Relaxed surfaces of Pt4PbP2As4 (Cc)

Miller indices refer to the conventional cell with roughly a = 8.5 Å, b = 8.3 Å, c = 11.8 Å, beta = 90.7°. A slab's termination, or an adsorbate's site, needn't be the most stable one. Unless it was free, the lattice is the bulk crystal's, which may come from another functional.

A (001) slab (8 As, 4 P, 2 Pb and 8 Pt atoms), relaxed in RPBE with the first 15 atoms held:
22
Lattice="5.9903 0 0 0.0954 5.9895 0 0 0 24.7247" pbc="T T F"
As 0.913 0.613 5.817
Pb 3.459 2.542 6.732
Pt 0.435 2.867 6.813
Pt 3.046 5.592 6.831
As 5.514 5.203 7.277
P 0.767 2.324 8.993
P 2.393 5.315 9.013
Pt 0.078 0.081 9.622
Pt 2.967 3.083 9.591
As 3.688 0.769 10.247
As 5.349 3.737 10.283
As 0.629 0.867 11.942
Pb 2.513 3.606 12.592
Pt 2.991 0.516 12.693
Pt 5.599 3.045 12.708
As 5.234 5.439 13.336
P 2.513 0.737 15.03
P 5.55 2.332 15.007
Pt 0.254 0.083 15.44
Pt 3.323 2.95 15.401
As 1.092 3.767 16.033
As 4.072 5.243 16.173

A (001) slab with C added as an adsorbate (8 As, 1 C, 4 P, 2 Pb and 8 Pt atoms), relaxed in RPBE with the first 15 atoms held:
23
Lattice="5.9903 0 0 0.0954 5.9895 0 0 0 24.7247" pbc="T T F"
As 4.093 5.26 6.042
As 1.114 3.78 6.176
Pt 0.28 0.101 6.767
Pt 3.345 2.967 6.824
P 2.538 0.75 7.194
P 5.573 2.35 7.21
As 5.291 5.449 8.869
Pt 2.991 0.516 9.531
Pt 5.599 3.045 9.516
Pb 2.513 3.606 9.633
As 0.629 0.867 10.283
As 5.349 3.737 11.942
As 3.688 0.769 11.978
Pt 0.078 0.081 12.603
Pt 2.967 3.083 12.634
P 2.368 5.282 13.107
P 0.773 2.337 13.302
As 5.344 5.393 14.841
Pt 2.86 5.569 15.386
Pb 3.768 2.558 15.469
Pt 0.674 3.264 15.494
C 0.846 5.412 16.072
As 1.358 1.057 16.917

A (001) slab with C added as an adsorbate (8 As, 1 C, 4 P, 2 Pb and 8 Pt atoms), relaxed in RPBE with the first 15 atoms held:
23
Lattice="5.9903 0 0 0.0954 5.9895 0 0 0 24.7247" pbc="T T F"
As 4.093 5.26 6.042
As 1.114 3.78 6.176
Pt 0.28 0.101 6.767
Pt 3.345 2.967 6.824
P 2.538 0.75 7.194
P 5.573 2.35 7.21
As 5.291 5.449 8.869
Pt 2.991 0.516 9.531
Pt 5.599 3.045 9.516
Pb 2.513 3.606 9.633
As 0.629 0.867 10.283
As 5.349 3.737 11.942
As 3.688 0.769 11.978
Pt 0.078 0.081 12.603
Pt 2.967 3.083 12.634
P 2.378 5.305 13.126
P 0.76 2.319 13.259
As 5.341 5.354 14.917
Pb 3.712 2.365 15.446
Pt 2.901 5.385 15.426
Pt 0.601 3.165 15.472
C 1.415 4.608 16.578
As 0.774 0.474 16.701

A (001) slab (8 As, 4 P, 2 Pb and 8 Pt atoms), relaxed in RPBE with the first 15 atoms held:
22
Lattice="5.9903 0 0 0.0954 5.9895 0 0 0 24.7247" pbc="T T F"
As 4.093 5.26 6.042
As 1.114 3.78 6.176
Pt 0.28 0.101 6.767
Pt 3.345 2.967 6.824
P 2.538 0.75 7.194
P 5.573 2.35 7.21
As 5.291 5.449 8.869
Pt 2.991 0.516 9.531
Pt 5.599 3.045 9.516
Pb 2.513 3.606 9.633
As 0.629 0.867 10.283
As 5.349 3.737 11.942
As 3.688 0.769 11.978
Pt 0.078 0.081 12.603
Pt 2.967 3.083 12.634
P 0.781 2.317 13.187
P 2.383 5.298 13.155
As 5.514 5.186 14.936
Pt 0.47 2.858 15.378
Pt 3.027 5.535 15.353
Pb 3.496 2.49 15.484
As 0.922 0.601 16.383

A (001) slab with CH3 added as an adsorbate (8 As, 1 C, 3 H, 4 P, 2 Pb and 8 Pt atoms), relaxed in RPBE with the first 15 atoms held:
26
Lattice="5.9903 0 0 0.0954 5.9895 0 0 0 24.7247" pbc="T T F"
As 0.913 0.613 5.817
Pb 3.459 2.542 6.732
Pt 0.435 2.867 6.813
Pt 3.046 5.592 6.831
As 5.514 5.203 7.277
P 0.767 2.324 8.993
P 2.393 5.315 9.013
Pt 0.078 0.081 9.622
Pt 2.967 3.083 9.591
As 3.688 0.769 10.247
As 5.349 3.737 10.283
As 0.629 0.867 11.942
Pb 2.513 3.606 12.592
Pt 2.991 0.516 12.693
Pt 5.599 3.045 12.708
As 5.229 5.436 13.329
P 2.497 0.749 15.041
P 5.512 2.313 14.976
Pt 3.303 2.954 15.449
Pt 0.228 0.089 15.467
As 1.052 3.746 16.066
As 4.051 5.258 16.19
C 0.817 3.366 18.014
H 1.078 2.319 18.209
H 5.767 3.564 18.297
H 1.492 4.03 18.567

A (001) slab with CH3 added as an adsorbate (8 As, 1 C, 3 H, 4 P, 2 Pb and 8 Pt atoms), relaxed in RPBE with the first 15 atoms held:
26
Lattice="5.9903 0 0 0.0954 5.9895 0 0 0 24.7247" pbc="T T F"
As 0.913 0.613 5.817
Pb 3.459 2.542 6.732
Pt 0.435 2.867 6.813
Pt 3.046 5.592 6.831
As 5.514 5.203 7.277
P 0.767 2.324 8.993
P 2.393 5.315 9.013
Pt 0.078 0.081 9.622
Pt 2.967 3.083 9.591
As 3.688 0.769 10.247
As 5.349 3.737 10.283
As 0.629 0.867 11.942
Pb 2.513 3.606 12.592
Pt 2.991 0.516 12.693
Pt 5.599 3.045 12.708
As 5.196 5.421 13.236
P 2.168 0.184 15.041
As 0.558 3.106 15.109
Pt 2.922 2.376 15.429
Pt 5.948 5.482 15.556
P 5.042 1.634 16.1
As 3.628 4.649 16.2
C 5.271 1.815 17.944
H 0.308 1.546 18.227
H 5.06 2.848 18.251
H 4.567 1.138 18.445
